Relaxed structures from a DFT study of Be on Sn's site in free-standing monolayer 1T-SnS2

They can include metastable forms and reference structures, such as a clean host or a free molecule. Learned potentials proposed many of the starting structures, and made any amorphous part.

A slab (BeS72Sn35, charge +1, net moment 1 μB), relaxed in r2SCAN+rVV10:
108
Lattice="21.931 0 0 -10.9655 18.9928 0 0 0 19" pbc="T T F"
S 10.882 16.652 7.803
S 9.08 13.596 7.94
S 7.299 10.513 8.038
S 10.98 10.525 8.032
S -5.491 13.723 8.041
S 5.448 13.684 8.028
S 12.783 13.722 8.005
S -7.311 16.933 8.003
S -3.662 16.896 8.048
S 16.477 1.025 8.136
S 5.523 1.095 8.061
S 9.155 1.067 8.065
S 12.801 1.054 8.08
S 1.87 1.165 8.143
S 7.342 4.237 8.077
S 11.001 4.218 8.077
S 14.677 4.196 8.105
S 3.7 4.284 8.091
S 16.493 7.338 8.116
S 1.829 7.383 8.101
S 5.503 7.394 8.075
S 9.162 7.378 8.063
S 12.828 7.365 8.075
S -3.653 10.534 8.09
S -0.016 10.535 8.09
S 3.644 10.533 8.063
S 14.636 10.535 8.06
S -1.844 13.712 8.066
S 1.8 13.709 8.064
S -0.016 16.881 8.069
S 3.62 16.884 8.093
S 7.208 16.933 8.062
S 18.417 4.11 8.237
S -0.025 4.203 8.194
S -1.817 7.354 8.157
S 9.921 18.873 8.892
Sn 9.108 15.68 9.317
Sn -9.191 15.92 9.426
Sn 3.686 0.035 9.508
Sn 7.311 0.012 9.526
Sn 9.16 3.173 9.543
Sn 7.341 6.34 9.546
Sn 10.988 6.333 9.539
Sn 5.494 9.489 9.534
Sn 9.155 9.489 9.514
Sn 12.808 9.495 9.521
Sn 3.623 12.631 9.516
Sn 7.292 12.607 9.487
Sn 10.982 12.647 9.465
Sn -7.329 12.693 9.498
Sn -3.679 12.674 9.532
Sn -0.028 12.657 9.539
Sn 5.415 15.74 9.511
Sn -5.515 15.849 9.493
Sn -1.863 15.828 9.526
Sn 1.776 15.804 9.542
Sn -0.034 18.988 9.54
Sn 1.93 3.233 9.583
Sn 5.527 3.187 9.555
Sn 12.803 3.167 9.554
Sn 16.468 3.161 9.594
Sn -3.639 6.343 9.628
Sn 14.638 6.327 9.563
Sn 0.048 6.372 9.613
Sn 3.703 6.363 9.566
Sn -5.484 9.509 9.554
Sn -1.833 9.51 9.582
Sn 1.828 9.503 9.551
Sn 3.559 18.969 9.577
Sn 7.018 18.84 9.73
Be 0.71 0.495 9.757
Sn -1.705 3.294 9.872
S 9.211 18.021 10.655
S -7.381 14.833 10.928
S 7.323 14.782 10.917
S 10.913 14.793 10.881
S -9.221 18.037 10.859
S 18.347 1.987 11.027
S 3.73 2.138 11.035
S 7.349 2.117 11.01
S 10.988 2.103 11.011
S 14.642 2.08 11.034
S 5.529 5.298 11.026
S 9.175 5.282 11.01
S 12.822 5.266 11.019
S 10.987 8.449 10.992
S 14.631 8.44 11.013
S 3.674 8.469 11.019
S 7.337 8.456 11.001
S -5.512 11.636 10.993
S -1.849 11.624 11.019
S 1.814 11.609 11.007
S 5.483 11.616 10.982
S 9.148 11.62 10.951
S 12.785 11.622 10.965
S 3.623 14.732 10.997
S -3.695 14.787 10.984
S -0.035 14.766 11.006
S -5.488 17.948 10.977
S -1.848 17.935 11.001
S 1.771 17.916 11.028
S 0.135 2.094 11.054
S 16.477 5.248 11.063
S 1.88 5.325 11.057
S -3.662 8.461 11.055
S 0.012 8.471 11.054
S 5.322 17.824 11.135
S -1.797 5.361 11.197

A slab (BeS72Sn35, charge +2), relaxed in HSE06:
108
Lattice="21.9573 0 0 -10.9787 19.0156 0 0 0 19" pbc="T T F"
S 1.8 0.972 7.947
S 5.52 1.049 7.884
S 9.173 1.058 7.917
S 3.649 4.215 7.865
S 7.32 4.223 7.898
S 10.986 4.227 7.943
S 5.476 7.389 7.902
S 9.147 7.396 7.902
S 12.811 7.388 7.942
S -3.637 10.526 7.946
S 14.648 10.543 7.916
S 3.664 10.561 7.927
S 7.318 10.578 7.901
S 10.981 10.565 7.897
S -5.452 13.701 7.889
S -1.794 13.713 7.921
S 9.153 13.748 7.863
S 12.831 13.711 7.883
S -7.254 16.866 7.855
S -3.612 16.887 7.89
S 0.045 16.903 7.947
S 11.037 16.972 7.946
S 12.832 1.067 7.995
S 14.648 4.22 8.018
S 1.796 7.343 7.958
S 16.471 7.369 7.994
S 0.006 10.535 7.951
S 1.859 13.743 7.951
S 5.517 13.789 7.958
S -1.838 7.331 8.052
S 3.711 16.942 8.052
S 16.525 1.044 8.185
S -0.178 4.064 8.156
S 18.336 4.183 8.185
S 7.37 17.138 8.155
Be -10.191 18.561 9.078
Sn 1.912 3.106 9.272
Sn 5.513 3.15 9.342
Sn 7.317 6.339 9.346
Sn 9.147 9.51 9.345
Sn -7.29 12.664 9.347
Sn 11.007 12.666 9.34
Sn -9.066 15.801 9.329
Sn -5.445 15.821 9.326
Sn 9.244 15.806 9.269
Sn -7.238 18.967 9.33
Sn -3.633 18.997 9.348
Sn 9.138 3.172 9.374
Sn 12.762 3.19 9.443
Sn 3.672 6.324 9.36
Sn 10.956 6.352 9.381
Sn 14.598 6.369 9.443
Sn -5.5 9.535 9.401
Sn -1.821 9.524 9.432
Sn 1.842 9.513 9.394
Sn 5.498 9.503 9.361
Sn 12.801 9.516 9.373
Sn -3.639 12.669 9.365
Sn 0.012 12.67 9.389
Sn 3.661 12.664 9.394
Sn 7.337 12.674 9.359
Sn -1.813 15.833 9.366
Sn 1.821 15.831 9.432
Sn -0.028 19.011 9.402
Sn 14.531 0.009 9.525
Sn 16.385 3.218 9.543
Sn 0.025 6.378 9.491
Sn 18.237 6.428 9.525
Sn 5.467 15.805 9.49
S 21.069 0.515 9.831
Sn -1.91 3.482 9.874
Sn 7.008 18.929 9.874
S -9.085 17.922 10.707
S 3.651 2.087 10.787
S 7.309 2.101 10.809
S 1.806 5.165 10.823
S 5.473 5.259 10.794
S 9.124 5.288 10.819
S 3.66 8.426 10.819
S 7.316 8.453 10.802
S 10.961 8.471 10.818
S -5.481 11.634 10.828
S 1.843 11.613 10.845
S 5.512 11.633 10.819
S 9.161 11.647 10.792
S 12.814 11.635 10.808
S -7.277 14.762 10.793
S -3.642 14.78 10.808
S 10.996 14.811 10.785
S 7.41 14.869 10.822
S -5.444 17.936 10.794
S -1.837 17.945 10.829
S 10.946 2.112 10.859
S 12.774 5.302 10.875
S -3.681 8.521 10.912
S 0.03 8.478 10.894
S 14.622 8.481 10.858
S -1.818 11.63 10.851
S -0.002 14.775 10.851
S 3.652 14.75 10.893
S 1.759 17.943 10.913
S 14.584 2.125 10.962
S 18.274 2.127 11.043
S 16.431 5.324 10.961
S -0.18 2.011 11.055
S -1.85 5.515 11.145
S 5.277 17.86 11.145
S 9.148 18.169 11.053

A slab (BeS72Sn35, charge +1, net moment 1 μB), relaxed in HSE06:
108
Lattice="21.9573 0 0 -10.9787 19.0156 0 0 0 19" pbc="T T F"
S 10.772 16.736 7.813
S 5.587 1.105 8.007
S 1.99 1.183 7.961
S 3.733 4.309 8.031
S 14.628 10.578 8.049
S -5.508 13.742 8.024
S 12.744 13.79 8.025
S -7.305 16.932 7.954
S -3.643 16.919 8.025
S 12.852 1.042 8.104
S 9.202 1.073 8.062
S 11.029 4.227 8.082
S 14.707 4.184 8.103
S -0.02 4.26 8.077
S 7.372 4.256 8.069
S -1.829 7.381 8.107
S 1.851 7.416 8.07
S 5.522 7.42 8.087
S 9.177 7.408 8.086
S 12.837 7.387 8.072
S 16.495 7.369 8.08
S -3.666 10.559 8.068
S -0.012 10.557 8.085
S 3.654 10.554 8.102
S 7.308 10.553 8.108
S 10.97 10.575 8.072
S -1.843 13.731 8.064
S 1.809 13.722 8.107
S 5.444 13.691 8.134
S 9.059 13.697 8.104
S 0 16.899 8.086
S 16.569 0.957 8.212
S 18.408 4.133 8.162
S 3.632 16.88 8.159
S 7.181 16.865 8.184
S 10.172 18.598 8.304
Sn 3.729 0.05 9.397
Be 0.713 0.396 9.432
Sn 1.917 3.215 9.432
Sn -9.154 15.942 9.432
Sn -5.5 15.879 9.442
Sn 7.345 0.02 9.489
Sn 5.538 3.196 9.502
Sn 9.183 3.181 9.527
Sn 12.834 3.167 9.545
Sn 7.355 6.349 9.541
Sn 11.008 6.344 9.529
Sn 14.66 6.334 9.526
Sn 0.056 6.386 9.525
Sn 3.704 6.357 9.528
Sn -5.497 9.533 9.514
Sn -1.838 9.524 9.539
Sn 1.828 9.511 9.539
Sn 9.163 9.507 9.547
Sn 12.816 9.52 9.507
Sn -7.341 12.722 9.476
Sn -3.684 12.693 9.503
Sn -0.032 12.671 9.534
Sn 10.964 12.69 9.513
Sn -1.858 15.851 9.508
Sn -0.012 19.014 9.538
Sn 16.508 3.134 9.578
Sn -3.652 6.368 9.561
Sn 5.493 9.489 9.562
Sn 3.615 12.635 9.569
Sn 7.278 12.613 9.588
Sn 5.392 15.745 9.615
Sn 9.008 15.743 9.597
Sn 1.773 15.822 9.57
Sn 3.596 18.982 9.608
Sn -1.736 3.352 9.729
Sn 7.109 18.803 9.848
S 0.038 1.949 10.707
S -9.237 18.107 10.694
S 3.703 2.138 10.918
S -5.519 11.658 10.946
S 12.814 11.659 10.941
S -3.705 14.812 10.936
S 10.972 14.848 10.914
S -7.363 14.865 10.893
S 9.144 17.925 10.859
S -5.498 17.985 10.897
S 18.405 2.047 10.98
S 7.352 2.124 10.959
S 11.007 2.114 10.986
S 14.67 2.095 11.02
S 1.852 5.271 10.951
S 5.526 5.29 10.979
S 9.193 5.289 10.984
S 12.853 5.281 10.983
S 16.515 5.266 10.994
S 3.656 8.439 10.998
S 7.344 8.45 11.004
S -3.668 8.473 10.991
S 0.001 8.459 10.992
S 11.015 8.461 10.978
S 14.656 8.461 10.961
S -1.864 11.631 10.979
S 1.789 11.601 11.007
S 5.457 11.582 11.032
S 9.165 11.621 11.002
S -0.057 14.779 10.995
S 1.77 17.943 11.03
S -1.851 17.962 10.966
S -1.784 5.368 11.094
S 3.582 14.734 11.05
S 7.246 14.723 11.073
S 5.315 17.854 11.187

A slab (BeS72Sn35, charge +1, net moment 1 μB), relaxed in HSE06:
108
Lattice="21.9573 0 0 -10.9787 19.0156 0 0 0 19" pbc="T T F"
S -7.248 16.871 7.844
S 11.069 16.885 7.821
S 1.836 1.032 7.918
S 5.523 1.061 7.914
S 7.309 4.223 7.946
S 5.471 7.381 7.944
S 9.147 7.386 7.939
S 10.984 10.55 7.914
S 14.659 10.523 7.945
S 3.659 10.563 7.939
S 7.317 10.57 7.916
S -5.454 13.698 7.907
S -1.804 13.72 7.942
S 9.147 13.744 7.859
S 12.845 13.678 7.876
S 5.502 13.773 7.943
S -3.616 16.897 7.914
S 9.168 1.061 7.953
S 12.829 1.071 8.025
S 3.599 4.197 7.98
S 10.991 4.222 7.985
S 16.49 7.344 8.047
S 1.797 7.363 7.989
S 12.822 7.375 7.984
S -3.641 10.526 7.976
S 0 10.543 7.972
S 1.846 13.746 7.958
S 0.031 16.911 7.97
S 3.688 16.947 8.047
S 14.671 4.211 8.076
S -1.837 7.341 8.087
S 7.317 17.106 8.09
S 16.515 1.066 8.186
S -0.155 4.133 8.187
S 18.385 4.139 8.274
Be -10.261 18.585 8.903
Sn 9.245 15.856 9.237
Sn 11 12.675 9.334
Sn -9.086 15.809 9.287
Sn -5.464 15.831 9.333
Sn -7.288 18.989 9.321
Sn 10.945 -0.001 9.433
S 20.896 0.451 9.442
Sn 5.474 3.156 9.392
Sn 9.128 3.171 9.412
Sn 3.655 6.317 9.417
Sn 7.308 6.335 9.39
Sn 10.96 6.347 9.418
Sn -5.491 9.52 9.437
Sn 1.841 9.511 9.414
Sn 5.495 9.505 9.38
Sn 9.146 9.509 9.367
Sn 12.804 9.512 9.4
Sn -7.297 12.662 9.361
Sn -3.647 12.672 9.388
Sn 0.007 12.672 9.404
Sn 3.661 12.666 9.394
Sn 7.341 12.687 9.357
Sn -1.825 15.839 9.389
Sn 1.818 15.834 9.439
Sn -3.659 19.007 9.38
Sn 14.543 0.005 9.538
Sn 1.808 3.077 9.455
Sn 12.776 3.186 9.483
Sn 0.033 6.37 9.526
Sn 14.615 6.356 9.491
Sn -1.821 9.519 9.459
Sn 5.476 15.805 9.457
Sn 16.429 3.207 9.611
Sn -3.686 6.394 9.578
Sn 7.032 18.927 9.813
Sn -1.814 3.411 9.97
S -9.205 17.951 10.608
S 3.672 2.058 10.847
S 7.306 2.101 10.845
S 5.488 5.269 10.849
S 3.672 8.458 10.846
S 7.32 8.463 10.829
S 10.963 8.471 10.845
S -5.489 11.639 10.85
S 5.517 11.646 10.821
S 9.162 11.649 10.796
S 12.806 11.637 10.818
S -7.304 14.778 10.784
S -3.658 14.786 10.824
S 10.99 14.813 10.754
S 7.408 14.864 10.796
S -5.49 17.935 10.799
S 9.204 18.146 10.847
S 10.948 2.11 10.892
S 1.844 5.262 10.903
S 9.13 5.288 10.857
S 12.777 5.298 10.916
S -3.679 8.522 10.945
S 0.027 8.495 10.918
S 14.623 8.48 10.893
S -1.823 11.639 10.87
S 1.843 11.625 10.855
S -0.005 14.78 10.864
S 3.659 14.758 10.882
S -1.852 17.947 10.855
S 1.762 17.94 10.927
S 14.591 2.109 10.993
S 16.437 5.321 11.018
S 18.283 2.078 11.094
S 0.028 2.255 11.147
S 5.302 17.856 11.112
S -1.852 5.516 11.179

A slab (BeS72Sn35), relaxed in HSE06:
108
Lattice="21.9573 0 0 -10.9787 19.0156 0 0 0 19" pbc="T T F"
S 12.797 13.617 7.668
S 5.544 1.144 7.844
S 7.298 10.531 7.83
S 10.972 10.502 7.801
S 14.66 10.518 7.831
S 9.122 13.709 7.793
S -5.509 13.756 7.834
S 9.174 1.064 7.911
S 7.312 4.225 7.931
S 11.014 4.198 7.922
S 12.842 7.339 7.888
S 5.462 7.36 7.911
S 9.151 7.354 7.873
S -3.661 10.567 7.896
S -0.023 10.576 7.916
S 3.626 10.565 7.873
S 5.452 13.744 7.854
S -1.853 13.762 7.889
S 1.802 13.757 7.894
S -3.693 16.941 7.888
S -0.009 16.924 7.922
S 3.662 16.926 7.948
S 7.296 16.94 7.947
S -7.405 16.987 7.885
S 10.929 16.988 7.882
S 12.861 1.049 7.967
S 14.71 4.182 7.998
S 16.512 7.343 7.954
S -1.811 7.384 7.995
S 1.792 7.39 7.97
S 16.56 1.047 8.069
S 18.409 4.14 8.139
S 0.015 4.211 8.136
S 3.577 4.166 8.075
S 1.665 0.963 8.311
S 20.307 0.983 8.282
Sn 12.704 15.674 9.005
Be 10.968 18.86 8.965
Sn 3.782 0.16 9.214
Sn 10.939 12.606 9.22
Sn 14.628 12.646 9.237
Sn 7.343 0.023 9.341
Sn 10.997 6.32 9.343
Sn -5.481 9.495 9.341
Sn 5.468 9.507 9.311
Sn 9.139 9.477 9.283
Sn 12.817 9.47 9.281
Sn 7.282 12.647 9.264
Sn -3.676 12.686 9.32
Sn -0.015 12.687 9.348
Sn 3.643 12.675 9.319
Sn 9.125 15.787 9.263
Sn -5.536 15.856 9.293
Sn -1.848 15.856 9.348
Sn 11.004 0.005 9.383
Sn 5.49 3.243 9.434
Sn 9.17 3.177 9.364
Sn 12.85 3.157 9.41
Sn 7.323 6.345 9.36
Sn 14.67 6.311 9.398
Sn 3.639 6.365 9.414
Sn -1.836 9.513 9.386
Sn 1.817 9.517 9.368
Sn 1.827 15.85 9.371
Sn 5.491 15.829 9.367
Sn 3.709 19.007 9.448
Sn 16.538 3.152 9.528
Sn -3.626 6.328 9.467
Sn 0 6.345 9.515
Sn 7.408 19.007 9.535
Sn -1.713 3.13 9.724
Sn 1.759 3.189 9.709
S 11.042 14.723 10.642
S -7.46 14.853 10.633
S 10.983 8.457 10.749
S 5.491 11.612 10.749
S 9.146 11.598 10.706
S 12.795 11.618 10.678
S -5.541 11.671 10.749
S -5.603 17.978 10.744
S 7.33 2.104 10.81
S 10.979 2.108 10.832
S 9.165 5.286 10.805
S 12.807 5.285 10.832
S -3.691 8.525 10.845
S 3.688 8.516 10.814
S 7.329 8.469 10.767
S 14.626 8.471 10.785
S 1.824 11.647 10.794
S -1.862 11.665 10.798
S 7.31 14.688 10.753
S -3.727 14.817 10.765
S -0.031 14.8 10.802
S 3.651 14.766 10.8
S 1.822 17.943 10.848
S -1.866 17.959 10.809
S 3.747 2.066 10.912
S 14.64 2.093 10.908
S 5.529 5.327 10.865
S 16.458 5.304 10.917
S 0.001 8.527 10.868
S 5.509 17.887 10.896
S 18.306 2.07 11.044
S -1.865 5.414 10.994
S 1.918 5.437 10.972
S 10.948 18.369 10.973
S 9.078 17.599 11.067
S 0.052 2.607 11.332

A slab (BeS72Sn35, charge -1, net moment 1 μB), relaxed in r2SCAN+rVV10:
108
Lattice="21.931 0 0 -10.9655 18.9928 0 0 0 19" pbc="T T F"
S 9.131 13.737 7.835
S 12.806 13.705 7.833
S -7.288 16.89 7.811
S 10.975 16.917 7.773
S 1.777 1.096 7.899
S 5.482 1.07 7.881
S 9.142 1.057 7.891
S 12.817 1.058 7.927
S 7.303 4.222 7.899
S 10.985 4.214 7.909
S 5.469 7.378 7.905
S 9.142 7.379 7.888
S 12.819 7.368 7.912
S -3.644 10.53 7.916
S -0.008 10.538 7.919
S 3.643 10.549 7.89
S 10.972 10.543 7.862
S 14.641 10.528 7.89
S 7.308 10.556 7.87
S -5.473 13.707 7.863
S -1.827 13.712 7.887
S 1.82 13.72 7.891
S 5.471 13.728 7.878
S -3.648 16.888 7.867
S 0.001 16.886 7.893
S 3.652 16.897 7.921
S 7.267 16.941 7.921
S 16.51 1.059 8.026
S 3.59 4.193 7.982
S 14.673 4.198 7.981
S -1.813 7.348 8
S 16.493 7.332 7.969
S 1.794 7.369 7.952
S 18.39 4.101 8.138
S -0.05 4.179 8.096
S 20.4 0.823 8.479
Be -10.553 18.749 8.823
Sn 3.577 0.014 9.302
Sn 7.275 0.005 9.343
Sn 5.485 9.502 9.348
Sn 9.141 9.504 9.332
Sn 12.798 9.502 9.347
Sn -7.319 12.679 9.324
Sn 3.654 12.658 9.348
Sn 7.325 12.687 9.322
Sn 10.968 12.686 9.295
Sn -5.507 15.842 9.309
Sn -1.843 15.83 9.346
Sn -9.166 15.884 9.256
Sn 9.183 15.902 9.261
Sn 10.95 0.001 9.364
Sn 5.452 3.162 9.373
Sn 9.128 3.165 9.357
Sn 12.803 3.165 9.398
Sn 3.644 6.319 9.399
Sn 7.305 6.328 9.36
Sn 10.97 6.332 9.362
Sn 14.637 6.322 9.415
Sn -5.474 9.489 9.384
Sn -1.825 9.482 9.41
Sn 1.828 9.484 9.383
Sn -3.663 12.663 9.352
Sn -0.005 12.657 9.361
Sn 1.821 15.826 9.364
Sn 5.487 15.819 9.372
Sn 3.648 18.989 9.417
Sn 1.762 3.092 9.548
Sn 16.489 3.157 9.516
Sn -3.619 6.295 9.488
Sn 0.013 6.3 9.505
Sn 7.278 18.951 9.551
Sn -1.701 3.083 9.771
S -9.376 18.042 10.549
S 10.963 14.788 10.74
S 7.314 2.108 10.82
S 10.955 2.108 10.834
S 5.511 5.28 10.844
S 9.144 5.28 10.822
S 3.685 8.477 10.837
S 7.324 8.455 10.809
S 10.966 8.453 10.81
S 14.611 8.456 10.844
S -5.502 11.631 10.814
S -1.836 11.625 10.835
S 1.831 11.617 10.825
S 5.504 11.628 10.8
S 9.15 11.622 10.778
S 12.783 11.623 10.787
S -7.345 14.807 10.757
S -3.677 14.782 10.797
S -0.013 14.774 10.818
S 3.648 14.758 10.823
S 7.35 14.794 10.784
S -5.534 17.932 10.777
S -1.856 17.938 10.812
S 1.793 17.928 10.844
S 3.703 2.062 10.867
S 14.594 2.096 10.9
S 1.898 5.337 10.927
S 12.782 5.281 10.856
S 16.429 5.291 10.939
S -3.67 8.476 10.886
S 0.012 8.477 10.891
S 5.408 17.886 10.914
S 9.114 17.889 10.875
S 18.233 2.056 11.046
S -1.843 5.358 11.028
S 0.119 2.351 11.227

A slab (BeS72Sn35, charge -1, net moment 1 μB), relaxed in r2SCAN+rVV10:
108
Lattice="21.931 0 0 -10.9655 18.9928 0 0 0 19" pbc="T T F"
S 10.967 4.21 7.949
S 9.132 7.384 7.943
S 12.802 7.383 7.945
S 10.966 10.565 7.948
S 1.754 1.02 8.015
S 5.428 1.033 8.008
S 9.123 1.045 7.968
S 12.81 1.045 7.97
S 16.508 1.03 8.017
S 20.177 1.018 8.022
S -0.001 4.229 8.009
S 3.6 4.184 8.016
S 7.29 4.207 7.961
S 14.645 4.205 7.965
S 18.333 4.18 8.023
S -1.817 7.388 7.982
S 1.815 7.388 7.98
S 5.466 7.376 7.961
S 16.466 7.375 7.965
S -3.651 10.557 7.965
S -0.001 10.558 7.973
S 3.649 10.558 7.963
S 7.308 10.564 7.955
S 14.623 10.564 7.956
S -5.481 13.73 7.976
S -1.829 13.722 7.974
S 1.826 13.722 7.974
S 5.478 13.729 7.975
S 9.143 13.768 7.991
S 12.787 13.767 7.989
S -7.312 16.885 7.995
S -3.666 16.879 7.984
S -0.001 16.88 7.973
S 3.663 16.878 7.985
S 7.308 16.885 7.997
S 10.964 16.961 7.995
Be 0 -0.001 8.355
Sn 7.279 0 9.445
Sn 10.966 0.001 9.43
Sn 5.446 3.149 9.441
Sn 16.488 3.146 9.448
Sn 9.127 3.161 9.417
Sn 12.806 3.16 9.419
Sn -3.635 6.311 9.446
Sn 3.637 6.314 9.442
Sn 7.3 6.322 9.413
Sn 10.966 6.328 9.401
Sn 14.632 6.321 9.417
Sn -5.481 9.496 9.422
Sn -1.829 9.493 9.438
Sn 1.828 9.493 9.436
Sn 5.48 9.497 9.419
Sn 9.139 9.502 9.406
Sn 12.792 9.502 9.407
Sn -7.322 12.683 9.43
Sn -3.662 12.666 9.437
Sn -0.001 12.664 9.439
Sn 3.66 12.665 9.436
Sn 7.319 12.682 9.43
Sn 10.964 12.69 9.423
Sn -1.835 15.833 9.442
Sn 1.833 15.832 9.443
Sn 3.688 18.991 9.447
Sn -1.742 3.107 9.539
Sn 1.747 3.112 9.531
Sn 0.001 6.319 9.473
Sn -5.5 15.836 9.466
Sn 5.499 15.834 9.467
Sn -9.161 15.908 9.487
Sn 9.155 15.908 9.491
Sn -7.408 18.969 9.502
Sn 7.412 18.962 9.516
S 3.646 2.099 10.934
S 7.309 2.118 10.897
S 10.965 2.117 10.883
S 14.622 2.116 10.902
S 18.289 2.098 10.943
S -1.84 5.311 10.939
S 1.845 5.313 10.936
S 5.49 5.275 10.896
S 9.141 5.278 10.872
S 12.79 5.278 10.874
S 16.442 5.274 10.901
S 7.316 8.439 10.873
S 10.965 8.437 10.867
S 14.615 8.439 10.876
S -3.666 8.451 10.896
S 0 8.459 10.911
S 3.667 8.451 10.893
S -5.491 11.602 10.891
S -1.832 11.61 10.9
S 1.83 11.609 10.899
S 5.488 11.599 10.889
S 9.144 11.599 10.883
S 12.786 11.6 10.883
S 7.303 14.748 10.92
S -7.308 14.755 10.92
S -3.653 14.769 10.91
S -0.002 14.776 10.903
S 3.649 14.767 10.91
S 10.966 14.773 10.911
S -5.478 17.935 10.93
S -1.828 17.945 10.9
S 1.824 17.944 10.901
S 5.472 17.931 10.934
S -9.059 17.869 11.032
S 9.055 17.856 11.037
S 0.008 2.244 11.057

A slab (BeS72Sn35, charge -1, net moment 1 μB), relaxed in r2SCAN+rVV10:
108
Lattice="21.931 0 0 -10.9655 18.9928 0 0 0 19" pbc="T T F"
S 9.15 1.049 7.93
S 1.776 1.081 7.852
S 5.482 1.058 7.894
S 3.623 4.217 7.936
S 7.315 4.224 7.914
S 10.988 4.211 7.937
S 5.473 7.389 7.933
S 9.143 7.387 7.926
S 12.812 7.376 7.94
S 14.63 10.548 7.937
S 7.305 10.563 7.941
S 10.965 10.552 7.925
S -5.482 13.715 7.925
S 12.787 13.718 7.907
S -7.31 16.88 7.857
S -3.652 16.881 7.921
S 10.911 16.912 7.868
S 12.834 1.044 7.974
S -0.03 4.217 8.007
S 14.665 4.196 7.986
S -1.82 7.378 7.99
S 1.806 7.387 7.968
S 16.475 7.362 7.972
S -3.651 10.55 7.96
S -0.005 10.553 7.972
S 3.645 10.559 7.959
S -1.827 13.716 7.956
S 1.825 13.722 7.975
S 5.473 13.738 7.979
S 9.126 13.754 7.958
S 0.007 16.878 7.96
S 3.669 16.879 7.999
S 7.301 16.91 8.026
S 16.552 1.03 8.069
S 18.344 4.148 8.059
S 20.374 0.902 8.298
Be -10.646 18.81 8.793
Sn 3.558 0.011 9.311
Sn 12.733 15.91 9.32
Sn 7.275 0.005 9.378
Sn 10.967 0 9.415
Sn 1.788 3.097 9.412
Sn 5.463 3.157 9.362
Sn 9.137 3.161 9.384
Sn 12.815 3.158 9.424
Sn 3.646 6.315 9.401
Sn 7.309 6.327 9.385
Sn 10.973 6.328 9.392
Sn 14.638 6.318 9.424
Sn -5.483 9.498 9.417
Sn -1.831 9.491 9.441
Sn 1.826 9.492 9.431
Sn 5.482 9.497 9.405
Sn 9.141 9.502 9.392
Sn 12.796 9.502 9.392
Sn -3.669 12.672 9.413
Sn -0.005 12.665 9.434
Sn 3.659 12.667 9.437
Sn 7.319 12.679 9.416
Sn 10.962 12.687 9.38
Sn 14.598 12.693 9.386
Sn -5.517 15.849 9.367
Sn -1.842 15.835 9.412
Sn 1.832 15.833 9.446
Sn 9.174 15.902 9.447
Sn 16.495 3.138 9.495
Sn -3.633 6.303 9.458
Sn 0.001 6.309 9.471
Sn 5.504 15.839 9.488
Sn 3.694 18.987 9.466
Sn -1.743 3.084 9.584
Sn 7.433 18.96 9.601
S -9.428 18.115 10.564
S 3.669 2.093 10.829
S 7.303 2.116 10.838
S 5.494 5.266 10.848
S 9.14 5.274 10.849
S 12.787 11.612 10.85
S -7.358 14.832 10.816
S 10.994 14.773 10.849
S -5.554 17.955 10.81
S 10.959 2.116 10.869
S 14.616 2.113 10.926
S 1.856 5.277 10.897
S 12.79 5.278 10.876
S 16.447 5.281 10.923
S 3.667 8.436 10.877
S 7.318 8.434 10.856
S 10.969 8.439 10.854
S 14.615 8.444 10.872
S -3.668 8.457 10.899
S 0.004 8.452 10.908
S -5.508 11.631 10.866
S -1.842 11.617 10.891
S 1.826 11.605 10.896
S 5.488 11.592 10.884
S 9.151 11.599 10.862
S 7.317 14.738 10.916
S -3.685 14.791 10.859
S -0.018 14.779 10.892
S 3.644 14.762 10.918
S 1.805 17.943 10.903
S -1.861 17.95 10.862
S 18.293 2.108 11.021
S -1.831 5.313 10.957
S 5.446 17.926 10.97
S 0.09 2.367 11.129
S 8.96 17.739 11.148
